Relaxed surfaces of CsZn10Li2Al3 (P-62m)

Miller indices refer to the conventional cell with roughly a = 4.6 Å, c = 15.9 Å. A slab's termination, or an adsorbate's site, needn't be the most stable one. Unless it was free, the lattice is the bulk crystal's, which may come from another functional.

A (11-21) slab (15 Al, 5 Cs, 10 Li and 50 Zn atoms), relaxed in r2SCAN+rVV10 with the first 32 atoms held:
80
Lattice="8.012 0 0 4.006 15.8337 0 0 0 27.3243" pbc="T T F"
Li 4.006 5.096 11.587
Zn 1.335 5.189 11.6
Zn 6.677 5.189 11.6
Zn 5.38 12.032 11.809
Zn 10.643 12.032 11.809
Zn 8.012 12.022 11.876
Zn 6.677 9.631 12.256
Zn 9.347 9.631 12.256
Li 4.006 9.725 12.27
Zn 1.374 2.683 12.766
Zn 4.006 2.673 12.833
Zn 6.637 2.683 12.766
Cs 4.006 15.158 13.072
Al 6.668 7.186 13.449
Al 9.356 7.186 13.449
Al 4.006 7.183 13.464
Li 8.012 4.758 13.875
Zn 2.671 4.851 13.888
Zn 5.341 4.851 13.888
Zn 6.637 11.694 14.097
Zn 9.386 11.694 14.097
Zn 4.006 11.684 14.164
Zn 2.671 9.293 14.544
Zn 5.341 9.293 14.544
Li 8.012 9.387 14.558
Zn 2.631 2.345 15.054
Zn 5.38 2.345 15.054
Zn 8.012 2.335 15.121
Cs 8.012 14.82 15.36
Al 2.662 6.848 15.737
Al 5.35 6.848 15.737
Al 8.012 6.846 15.752
Cs 8.012 0.049 8.023
Al 4.006 8.063 8.589
Al 6.67 8.063 8.591
Al 9.354 8.063 8.591
Zn 1.385 3.656 8.671
Zn 4.006 3.668 8.708
Zn 6.627 3.656 8.671
Zn 2.689 5.825 8.982
Zn 5.323 5.825 8.982
Li 8.012 5.765 8.984
Zn 6.657 12.266 9.614
Zn 9.367 12.266 9.614
Zn 4.006 12.279 9.696
Zn 2.688 10.003 9.768
Zn 5.324 10.003 9.768
Li 8.012 10.049 9.843
Cs 8.012 15.465 10.64
Zn 2.663 2.877 10.67
Zn 5.349 2.877 10.67
Zn 8.012 2.967 10.671
Al 2.672 7.574 11.041
Al 5.34 7.574 11.041
Al 8.012 7.549 11.06
Li 4.006 4.507 16.048
Zn 1.295 4.584 16.151
Zn 6.717 4.584 16.151
Zn 8.012 11.323 16.369
Zn 5.379 11.431 16.361
Zn 10.645 11.431 16.361
Li 4.006 8.99 16.682
Zn 6.715 8.882 16.761
Zn 9.309 8.882 16.761
Zn 1.35 2.169 17.321
Zn 4.006 2.165 17.318
Zn 6.662 2.169 17.321
Zn 2.704 4.178 18.3
Zn 5.308 4.178 18.3
Al 4.006 6.468 18.322
Al 6.671 6.462 18.344
Al 9.353 6.462 18.344
Zn 4.006 10.841 18.507
Zn 6.688 10.846 18.543
Zn 9.336 10.846 18.543
Cs 4.006 14.569 18.56
Li 8.012 3.987 18.832
Zn 2.7 8.667 18.941
Zn 5.312 8.667 18.941
Li 8.012 8.688 19.557

A (11-22) slab (15 Al, 5 Cs, 10 Li and 50 Zn atoms), relaxed in r2SCAN+rVV10 with the first 29 atoms held:
80
Lattice="8.012 0 0 0 16.3326 0 0 0 28.1334" pbc="T T F"
Li 4.006 4.612 11.964
Zn 1.335 4.703 11.99
Zn 6.677 4.703 11.99
Cs 0 15.022 12.626
Zn 1.374 2.058 12.793
Zn 6.637 2.058 12.793
Zn 4.006 2.039 12.859
Zn 0 11.43 13.22
Zn 2.631 11.449 13.155
Zn 5.38 11.449 13.155
Zn 1.335 9.009 13.262
Zn 6.677 9.009 13.262
Li 4.006 9.1 13.289
Al 1.344 6.421 14.1
Al 4.006 6.417 14.115
Al 6.668 6.421 14.1
Li 0 3.957 14.182
Zn 2.671 4.048 14.209
Zn 5.341 4.048 14.209
Cs 4.006 14.367 14.844
Zn 2.631 1.403 15.012
Zn 5.38 1.403 15.012
Zn 0 1.384 15.077
Zn 1.374 10.794 15.373
Zn 4.006 10.775 15.438
Zn 6.637 10.794 15.373
Li 0 8.445 15.507
Zn 2.671 8.354 15.48
Zn 5.341 8.354 15.48
Cs 0 1.569 7.294
Li 0 6.143 8.116
Zn 2.719 6.102 8.965
Zn 5.293 6.102 8.965
Zn 4.006 3.934 9.129
Zn 1.301 4.165 9.348
Zn 6.711 4.165 9.348
Al 1.321 8.175 9.427
Al 6.691 8.175 9.427
Al 4.006 8.265 9.407
Cs 4.006 15.485 10.203
Zn 2.661 2.526 10.697
Zn 5.351 2.526 10.697
Zn 0 2.544 10.772
Li 0 9.827 11.034
Zn 2.66 9.803 10.954
Zn 5.351 9.803 10.954
Zn 1.342 12.095 11.018
Zn 6.67 12.095 11.018
Zn 4.006 12.018 11.123
Al 0 7.055 11.684
Al 2.668 7.132 11.686
Al 5.344 7.132 11.686
Li 4.006 3.349 16.297
Zn 1.299 3.406 16.413
Zn 6.713 3.406 16.413
Al 0 5.68 16.43
Al 2.666 5.676 16.489
Al 5.346 5.676 16.489
Zn 1.35 0.856 17.23
Zn 4.006 0.875 17.229
Zn 6.662 0.856 17.23
Zn 0 10.096 17.539
Zn 1.295 7.614 17.61
Zn 6.717 7.614 17.61
Li 4.006 7.756 17.558
Zn 2.636 10.224 17.57
Zn 5.376 10.224 17.57
Cs 0 13.598 18.276
Zn 2.702 2.728 18.496
Zn 5.31 2.728 18.496
Al 1.341 4.983 18.92
Al 6.671 4.983 18.92
Li 0 2.443 18.981
Al 4.006 4.982 18.954
Zn 1.319 9.309 19.615
Zn 6.693 9.309 19.615
Zn 4.006 9.361 19.589
Zn 2.701 7.123 19.759
Zn 5.311 7.123 19.759
Li 0 7.054 20.398

A (11-20) slab (15 Al, 5 Cs, 10 Li and 50 Zn atoms), relaxed in r2SCAN+rVV10 with the first 32 atoms held:
80
Lattice="8.012 0 0 0 15.6638 0 0 0 26.425" pbc="T T F"
Cs 4.006 0 11.296
Li 4.006 5.492 11.296
Zn 1.335 5.587 11.296
Zn 6.677 5.587 11.296
Zn 1.335 10.077 11.296
Zn 6.677 10.077 11.296
Li 4.006 10.172 11.296
Zn 1.374 3.277 12.816
Zn 6.637 3.277 12.816
Al 1.344 7.832 12.833
Al 4.006 7.832 12.848
Al 6.668 7.832 12.833
Zn 1.374 12.386 12.816
Zn 6.637 12.386 12.816
Zn 4.006 3.277 12.884
Zn 4.006 12.386 12.884
Cs 0 0 13.609
Li 0 5.492 13.609
Zn 2.671 5.587 13.609
Zn 5.341 5.587 13.609
Zn 2.671 10.077 13.609
Zn 5.341 10.077 13.609
Li 0 10.172 13.609
Zn 2.631 3.277 15.129
Zn 5.38 3.277 15.129
Al 2.662 7.832 15.146
Al 5.35 7.832 15.146
Zn 2.631 12.386 15.129
Zn 5.38 12.386 15.129
Zn 0 3.277 15.196
Al 0 7.832 15.161
Zn 0 12.386 15.196
Al 1.342 7.832 7.91
Al 4.006 7.832 7.899
Al 6.67 7.832 7.91
Cs 0 0 8.077
Zn 1.385 3.505 8.562
Zn 4.006 3.513 8.595
Zn 6.627 3.505 8.562
Zn 1.385 12.159 8.562
Zn 4.006 12.151 8.595
Zn 6.627 12.159 8.562
Zn 2.69 5.711 8.722
Zn 5.322 5.711 8.722
Zn 2.69 9.953 8.722
Zn 5.322 9.953 8.722
Li 0 5.653 8.769
Li 0 10.011 8.769
Al 0 7.832 10.43
Al 2.673 7.832 10.403
Al 5.339 7.832 10.403
Zn 0 3.247 10.683
Zn 2.663 3.2 10.701
Zn 5.349 3.2 10.701
Zn 0 12.417 10.683
Zn 2.663 12.464 10.701
Zn 5.349 12.464 10.701
Li 4.006 5.562 15.791
Li 4.006 10.102 15.791
Zn 1.297 5.652 15.884
Zn 6.715 5.652 15.884
Zn 1.297 10.012 15.884
Zn 6.715 10.012 15.884
Cs 4.006 0 16.016
Zn 1.351 3.428 17.398
Zn 4.006 3.432 17.39
Zn 6.661 3.428 17.398
Zn 1.351 12.236 17.398
Zn 4.006 12.231 17.39
Zn 6.661 12.236 17.398
Al 4.006 7.832 17.735
Al 1.343 7.832 17.778
Al 6.669 7.832 17.778
Zn 2.706 5.567 18.067
Zn 5.306 5.567 18.067
Zn 2.706 10.097 18.067
Zn 5.306 10.097 18.067
Li 0 5.454 18.619
Li 0 10.21 18.619
Cs 0 0 18.711

A (11-22) slab (15 Al, 5 Cs, 10 Li and 50 Zn atoms), relaxed in r2SCAN+rVV10 with the first 28 atoms held:
80
Lattice="8.012 0 0 0 16.3326 0 0 0 26.6594" pbc="T T F"
Zn 1.374 10.794 11.681
Zn 4.006 10.775 11.746
Zn 6.637 10.794 11.681
Li 0 8.445 11.815
Zn 2.671 8.354 11.788
Zn 5.341 8.354 11.788
Al 0 5.762 12.641
Al 2.662 5.766 12.626
Al 5.35 5.766 12.626
Li 4.006 3.302 12.708
Zn 1.335 3.393 12.735
Zn 6.677 3.393 12.735
Cs 0 13.712 13.37
Zn 1.374 0.748 13.538
Zn 6.637 0.748 13.538
Zn 4.006 0.729 13.603
Zn 2.631 10.139 13.899
Zn 5.38 10.139 13.899
Zn 1.335 7.699 14.006
Zn 6.677 7.699 14.006
Li 4.006 7.79 14.033
Zn 0 10.12 13.964
Al 1.344 5.111 14.844
Al 6.668 5.111 14.844
Li 0 2.647 14.926
Al 4.006 5.107 14.859
Zn 2.671 2.738 14.953
Zn 5.341 2.738 14.953
Li 4.006 9.105 7.619
Al 0 6.653 7.714
Al 2.693 6.65 7.764
Al 5.319 6.65 7.764
Li 4.006 4.085 7.858
Zn 1.307 4.541 8.315
Zn 6.705 4.541 8.315
Zn 1.319 8.76 8.355
Zn 6.693 8.76 8.355
Cs 0 15.235 8.495
Zn 1.408 2.232 9.371
Zn 6.604 2.232 9.371
Zn 4.006 1.905 9.489
Zn 2.717 10.378 9.605
Zn 5.295 10.378 9.605
Zn 0 10.523 9.606
Al 1.341 6.589 10.234
Al 4.006 6.608 10.226
Al 6.671 6.589 10.234
Li 0 4.123 10.545
Zn 2.715 4.197 10.484
Zn 5.297 4.197 10.484
Cs 4.006 14.245 10.827
Zn 2.624 1.268 11.449
Zn 5.388 1.268 11.449
Zn 0 1.401 11.408
Zn 0 0.115 15.667
Cs 4.006 13.005 15.665
Zn 2.653 0.243 15.774
Zn 5.359 0.243 15.774
Li 0 7.093 16.104
Zn 1.373 9.524 16.095
Zn 4.006 9.453 16.106
Zn 6.639 9.524 16.095
Zn 2.706 7.003 16.151
Zn 5.306 7.003 16.151
Zn 1.3 2.142 17.164
Zn 6.712 2.142 17.164
Al 0 4.412 17.316
Al 2.661 4.439 17.327
Al 5.351 4.439 17.327
Li 4.006 2.009 17.561
Zn 4.006 15.603 17.84
Zn 1.313 15.858 17.822
Zn 6.699 15.858 17.822
Zn 0 8.726 18.179
Zn 2.679 8.712 18.203
Zn 5.333 8.712 18.203
Zn 1.304 6.507 18.301
Zn 6.708 6.507 18.301
Li 4.006 6.449 18.901
Cs 0 12.352 18.878

A (21-32) slab (21 Al, 7 Cs, 14 Li and 70 Zn atoms), relaxed in r2SCAN+rVV10 with the first 47 atoms held:
112
Lattice="12.2385 0 0 -3.4967 15.9539 0 0 0 28.0511" pbc="T T F"
Zn 8.742 9.127 11.915
Al 3.203 6.825 11.994
Cs 3.497 14.804 11.984
Zn 8.493 2.167 12.096
Zn 1.748 4.527 12.053
Zn 0.626 11.398 12.339
Li -0.874 9.124 12.428
Zn 4.371 4.432 12.549
Al 5.82 6.733 12.473
Zn 11.064 2.06 12.65
Zn 1.748 8.936 12.906
Zn 3.197 11.291 12.892
Li 6.993 4.243 13.027
Al 8.46 6.636 12.972
Zn 1.423 1.978 13.073
Zn 5.794 11.209 13.315
Zn 4.371 8.84 13.401
Zn 9.616 4.24 13.54
Al -1.167 6.538 13.48
Cs -0.874 14.517 13.471
Zn 4.122 1.88 13.583
Zn 8.493 11.11 13.825
Li 6.993 8.837 13.915
Zn 0 4.144 14.036
Al 1.449 6.445 13.96
Zn 6.693 1.772 14.136
Zn 9.616 8.648 14.392
Zn -1.174 11.003 14.379
Li 2.623 3.955 14.513
Al 4.089 6.349 14.459
Zn 9.29 1.691 14.559
Zn 1.423 10.921 14.802
Zn 0 8.553 14.888
Zn 5.245 3.953 15.027
Al 6.7 6.251 14.967
Cs 6.993 14.229 14.957
Zn -0.249 1.592 15.069
Zn 4.122 10.823 15.312
Al 9.317 6.158 15.446
Li 2.623 8.55 15.401
Zn 7.868 3.857 15.522
Zn 2.323 1.485 15.623
Al -0.282 6.062 15.945
Zn 5.245 8.361 15.879
Zn 6.693 10.716 15.865
Zn 4.919 1.403 16.046
Li 10.49 3.668 16
Cs 0.422 15.489 8.638
Zn -0.219 3.232 8.825
Al -0.316 7.66 8.808
Zn 1.021 5.398 8.954
Zn 2.234 3.141 9.177
Zn 10.68 5.272 9.181
Al 2.332 7.59 9.181
Zn 4.852 3.034 9.604
Li 3.527 5.218 9.764
Al 4.985 7.435 9.806
Cs 7.592 14.945 9.892
Zn 7.371 2.85 9.97
Zn -1.609 9.677 10.025
Zn 9.971 2.739 10.109
Zn -0.231 11.851 10.089
Zn 6.128 5.101 10.31
Zn 0.968 9.5 10.268
Al 7.556 7.282 10.375
Zn 2.322 11.741 10.426
Zn 0.558 2.087 10.808
Al 10.166 7.165 10.833
Li 3.523 9.427 10.798
Zn 8.711 4.915 10.907
Zn 4.937 11.617 10.938
Zn 3.172 2.27 11.31
Al 0.61 6.966 11.316
Zn 6.125 9.26 11.28
Li -0.831 4.573 11.534
Zn 7.494 11.477 11.521
Zn 5.785 2.117 11.764
Zn -2.154 11.503 11.762
Zn 7.831 8.214 16.331
Zn 9.282 10.648 16.252
Zn 7.61 1.447 16.545
Zn 0.922 3.683 16.543
Al 2.323 5.906 16.524
Li -1.714 8.205 16.753
Zn -0.286 10.604 16.784
Zn 10.173 1.291 17.068
Zn 3.512 3.569 17.082
Al 5.008 5.796 17.094
Zn 2.274 10.5 17.13
Zn 0.944 8.005 17.313
Zn 0.512 1.257 17.54
Cs 2.755 14.002 17.603
Al 7.569 5.705 17.696
Zn 4.979 10.282 17.784
Zn 3.104 1.093 17.913
Zn 8.798 3.334 17.907
Zn 3.519 7.847 17.887
Li 5.964 3.171 18.005
Al 10.161 5.598 18.213
Zn 7.604 10.073 18.211
Zn 11.365 3.248 18.41
Zn -2.048 9.976 18.634
Al 0.542 5.479 18.73
Zn 8.809 7.822 18.726
Cs -2.475 13.662 18.759
Li 5.965 7.922 18.939
Al 3.241 5.403 19.05
Zn 0.535 9.873 19.126
Zn -0.857 7.714 19.183
Li 1.748 2.964 19.299
Zn 3.039 9.854 19.384
Li 1.752 7.609 20.128

A (11-23) slab (15 Al, 5 Cs, 10 Li and 50 Zn atoms), relaxed in r2SCAN+rVV10 with the first 32 atoms held:
80
Lattice="8.012 0 0 4.006 17.1318 0 0 0 26.713" pbc="T T F"
Zn 2.671 9.213 11.669
Zn 5.341 9.213 11.669
Li 8.012 9.3 11.708
Cs 4.006 15.258 11.817
Li 4.006 4.085 11.927
Zn 4.006 11.619 11.941
Zn 6.637 11.646 11.879
Zn 9.386 11.646 11.879
Zn 1.335 4.171 11.966
Zn 6.677 4.171 11.966
Al 2.662 6.538 12.165
Al 5.35 6.538 12.165
Al 8.012 6.532 12.179
Zn 1.374 1.445 12.419
Zn 6.637 1.445 12.419
Zn 4.006 1.417 12.481
Zn 6.677 8.277 13.784
Zn 9.347 8.277 13.784
Li 4.006 8.363 13.822
Cs 8.012 14.322 13.932
Li 8.012 3.148 14.042
Zn 2.631 10.71 13.994
Zn 5.38 10.71 13.994
Zn 2.671 3.235 14.08
Zn 5.341 3.235 14.08
Zn 8.012 10.682 14.056
Al 1.344 5.602 14.28
Al 4.006 5.596 14.294
Al 6.668 5.602 14.28
Zn 2.631 0.508 14.534
Zn 5.38 0.508 14.534
Zn 8.012 0.48 14.596
Cs 8.012 16.247 8.682
Zn 1.391 3.419 8.759
Zn 4.006 3.439 8.805
Zn 6.621 3.419 8.759
Li 4.006 10.129 8.819
Zn 6.73 10.224 9.532
Zn 9.293 10.224 9.532
Zn 2.664 5.416 9.669
Zn 5.348 5.416 9.669
Li 8.012 5.364 9.699
Al 6.67 7.68 9.842
Al 9.354 7.68 9.842
Zn 5.314 12.329 9.774
Zn 10.71 12.329 9.774
Zn 8.012 12.48 9.877
Al 4.006 7.618 9.975
Zn 2.679 2.089 10.438
Zn 5.333 2.089 10.438
Zn 8.012 2.233 10.462
Zn 2.695 7.272 15.888
Zn 5.317 7.272 15.888
Li 8.012 7.366 15.863
Li 4.006 2.291 16.09
Zn 4.006 9.731 16.109
Zn 6.629 9.77 16.089
Zn 9.395 9.77 16.089
Zn 1.31 2.364 16.195
Zn 6.702 2.364 16.195
Cs 4.006 13.374 16.166
Al 8.012 4.632 16.549
Al 2.671 4.65 16.608
Al 5.341 4.65 16.608
Zn 5.373 16.8 16.639
Zn 10.651 16.8 16.639
Zn 8.012 16.669 16.658
Zn 6.706 6.461 18.011
Zn 9.318 6.461 18.011
Zn 2.702 1.263 18.12
Zn 5.31 1.263 18.12
Zn 2.669 8.714 18.111
Zn 5.343 8.714 18.111
Zn 8.012 8.705 18.126
Li 8.012 1.039 18.537
Cs 8.012 12.331 18.489
Al 1.352 3.553 18.748
Al 6.66 3.553 18.748
Li 4.006 6.343 18.659
Al 4.006 3.414 18.752

A (10-11) slab (9 Al, 3 Cs, 6 Li and 30 Zn atoms), relaxed in r2SCAN+rVV10 with the first 18 atoms held:
48
Lattice="4.6257 0 0 2.3129 16.168 0 0 0 27.8201" pbc="T T F"
Zn 6.145 11.348 11.868
Al 3.865 6.595 12.071
Zn 1.519 1.842 12.274
Li 2.313 8.862 12.651
Zn 4.626 4.089 12.808
Zn 3.9 11.008 13.2
Al 1.537 6.262 13.373
Zn 3.832 1.531 13.492
Zn 4.626 8.439 13.921
Cs 2.313 14.183 14.012
Zn 2.313 3.758 14.102
Zn 6.145 10.667 14.531
Al 3.85 5.936 14.65
Zn 1.587 1.19 14.824
Zn 2.313 8.108 15.215
Li 4.626 3.336 15.372
Zn 3.832 10.356 15.749
Al 1.552 5.603 15.952
Al 1.578 7.673 7.999
Li 4.361 9.945 8.306
Zn 3.527 3.038 8.846
Zn 2.27 5.199 8.837
Al 3.875 7.303 9.192
Zn 6.076 11.779 9.453
Cs 4.078 15.193 9.518
Zn 1.26 2.685 9.722
Zn 2.322 9.371 9.957
Zn 4.637 4.941 10.158
Zn 3.777 11.526 10.591
Al 1.561 6.979 10.699
Zn 3.794 1.978 11.057
Zn 4.655 9.097 11.224
Li 2.329 4.37 11.462
Zn 3.833 0.84 15.951
Li 4.663 7.849 16.495
Zn 2.344 3.062 16.804
Zn 1.495 10.255 16.972
Zn 1.474 0.602 17.307
Al 3.8 5.183 17.423
Zn 2.363 7.3 17.849
Zn 4.62 2.793 18.067
Zn 3.641 9.544 18.291
Zn 3.791 0.451 18.41
Cs 4.074 13.191 18.495
Al 1.438 4.881 18.758
Zn 4.66 7.116 18.967
Zn 5.918 9.255 19.206
Li 2.103 2.141 19.539

A (11-23) slab (15 Al, 5 Cs, 10 Li and 50 Zn atoms), relaxed in r2SCAN+rVV10 with the first 22 atoms held:
80
Lattice="8.012 0 0 4.006 17.1318 0 0 0 25.6506" pbc="T T F"
Zn 2.631 0.508 11.055
Zn 5.38 0.508 11.055
Zn 8.012 0.48 11.117
Zn 2.671 7.34 12.419
Zn 5.341 7.34 12.419
Li 8.012 7.426 12.458
Zn 6.637 9.773 12.629
Zn 9.386 9.773 12.629
Cs 4.006 13.385 12.567
Li 4.006 2.212 12.677
Zn 1.335 2.298 12.715
Zn 6.677 2.298 12.715
Zn 4.006 9.745 12.691
Al 2.662 4.665 12.915
Al 5.35 4.665 12.915
Al 8.012 4.659 12.929
Zn 5.38 16.703 13.169
Zn 8.012 16.675 13.231
Zn 10.643 16.703 13.169
Zn 6.677 6.403 14.534
Zn 9.347 6.403 14.534
Li 4.006 6.49 14.572
Li 8.012 9.013 7.332
Cs 4.006 15.457 7.905
Li 4.006 3.939 8.029
Zn 2.752 9.095 8.006
Zn 5.26 9.095 8.006
Al 2.67 6.511 8.277
Al 5.342 6.511 8.277
Al 8.012 6.455 8.395
Zn 1.307 4.211 8.509
Zn 6.705 4.211 8.509
Zn 6.707 11.068 8.518
Zn 9.317 11.068 8.518
Zn 4.006 11.24 8.606
Zn 4.006 1.342 9.14
Zn 1.36 1.672 9.1
Zn 6.652 1.672 9.1
Zn 6.719 8.283 10.035
Zn 9.305 8.283 10.035
Li 4.006 8.285 10.221
Cs 8.012 14.31 10.245
Zn 2.706 3.345 10.565
Zn 5.306 3.345 10.565
Li 8.012 3.312 10.639
Al 4.006 5.639 10.624
Al 1.352 5.737 10.719
Al 6.66 5.737 10.719
Zn 2.647 10.602 10.658
Zn 5.365 10.602 10.658
Zn 8.012 10.597 10.681
Zn 8.012 8.808 14.723
Zn 2.63 8.91 14.749
Zn 5.382 8.91 14.749
Cs 8.012 12.413 14.715
Li 8.012 1.379 14.773
Zn 2.684 1.477 14.879
Zn 5.328 1.477 14.879
Al 1.323 3.776 15.249
Al 4.006 3.757 15.195
Al 6.689 3.776 15.249
Zn 4.006 15.799 15.18
Zn 6.666 15.961 15.307
Zn 9.358 15.961 15.307
Zn 2.696 5.563 16.689
Zn 5.316 5.563 16.689
Zn 4.006 7.801 16.778
Zn 6.683 7.807 16.755
Zn 9.34 7.807 16.755
Zn 1.311 0.438 16.912
Zn 6.701 0.438 16.912
Zn 8.012 14.689 17.204
Zn 5.326 14.886 17.205
Zn 10.698 14.886 17.205
Li 4.006 0.346 17.301
Al 8.012 2.57 17.4
Al 2.647 2.808 17.444
Al 5.365 2.808 17.444
Li 8.012 5.439 17.364
Cs 4.006 11.301 17.831

A (21-32) slab (21 Al, 7 Cs, 14 Li and 70 Zn atoms), relaxed in r2SCAN+rVV10 with the first 43 atoms held:
112
Lattice="12.2385 0 0 -3.4967 15.9539 0 0 0 26.6854" pbc="T T F"
Zn 6.119 9.223 11.419
Zn 7.568 11.578 11.406
Li -0.874 4.53 11.54
Al 0.592 6.924 11.485
Zn 5.794 2.266 11.586
Zn -2.074 11.496 11.828
Zn 8.742 9.127 11.915
Al 3.203 6.825 11.994
Cs 3.497 14.804 11.984
Zn 8.493 2.167 12.096
Zn 1.748 4.527 12.053
Zn 0.626 11.398 12.339
Li -0.874 9.124 12.428
Zn 4.371 4.432 12.549
Al 5.82 6.733 12.473
Zn 11.064 2.06 12.65
Zn 1.748 8.936 12.906
Zn 3.197 11.291 12.892
Li 6.993 4.243 13.027
Al 8.46 6.636 12.972
Zn 1.423 1.978 13.073
Zn 5.794 11.209 13.315
Zn 4.371 8.84 13.401
Zn 9.616 4.24 13.54
Al -1.167 6.538 13.48
Cs -0.874 14.517 13.471
Zn 4.122 1.88 13.583
Zn 8.493 11.11 13.825
Li 6.993 8.837 13.915
Zn 0 4.144 14.036
Al 1.449 6.445 13.96
Zn 6.693 1.772 14.136
Zn 9.616 8.648 14.392
Zn -1.174 11.003 14.379
Li 2.623 3.955 14.513
Al 4.089 6.349 14.459
Zn 9.29 1.691 14.559
Zn 1.423 10.921 14.802
Zn 0 8.553 14.888
Zn 5.245 3.953 15.027
Al 6.7 6.251 14.967
Cs 6.993 14.229 14.957
Zn -0.249 1.592 15.069
Al 9.485 7.304 8.231
Li 7.805 9.429 8.222
Li 7.711 5.09 8.315
Zn 2.557 10.015 8.616
Cs 0.508 15.227 8.564
Zn -0.208 3.158 8.837
Al -0.202 7.464 8.772
Zn 5.08 9.643 8.845
Zn 4.099 12.002 8.764
Zn 10.566 5.142 9.024
Zn 2.278 3.01 9.104
Zn 6.618 11.614 9.06
Al 2.417 7.474 9.222
Zn 4.89 2.908 9.336
Zn 1.008 5.255 9.438
Cs 7.247 15.176 9.401
Zn 9.181 11.562 9.459
Zn -1.787 9.388 9.592
Zn 7.421 2.728 9.808
Al 5.027 7.264 9.756
Li 3.561 5.063 9.885
Zn -0.449 11.631 9.981
Zn 9.95 2.752 10.08
Al 7.616 7.265 10.297
Zn 2.129 11.837 10.334
Zn 0.798 9.363 10.385
Zn 6.13 4.979 10.502
Zn 0.587 1.961 10.79
Al 10.221 7.08 10.899
Zn 8.681 4.853 11
Li 3.482 9.392 10.971
Zn 4.949 11.656 11.059
Zn 3.229 2.26 11.282
Li 2.615 8.452 15.336
Zn 4.067 10.809 15.314
Zn 2.285 1.517 15.428
Zn 7.841 3.906 15.489
Al 9.319 6.153 15.586
Zn 6.621 10.789 15.671
Zn 5.326 8.326 15.848
Li 10.539 3.711 15.927
Zn 4.96 1.473 16.11
Al -0.315 6.068 16.063
Zn 9.318 10.504 16.281
Zn 7.863 8.179 16.428
Zn 7.614 1.439 16.512
Zn 0.982 3.706 16.618
Al 2.343 5.947 16.689
Zn -0.248 10.386 16.751
Zn 10.201 1.222 17.031
Zn 3.563 3.622 16.966
Al 4.96 5.853 17.203
Zn 2.286 10.289 17.222
Cs 2.861 13.954 17.333
Zn 0.913 8.063 17.422
Zn 0.494 1.162 17.465
Li 10.361 8.244 17.537
Al 7.577 5.658 17.655
Zn 3.524 8.049 17.75
Zn 4.891 10.215 17.697
Zn 2.979 1.245 17.798
Li 6.012 3.181 17.949
Zn 8.781 3.225 17.874
Zn 7.387 10.183 17.937
Al 10.115 5.403 18.2
Zn 11.394 3.166 18.309
Cs -2.389 13.462 18.498
Al 0.426 5.613 18.606
Li 6.128 7.967 18.71
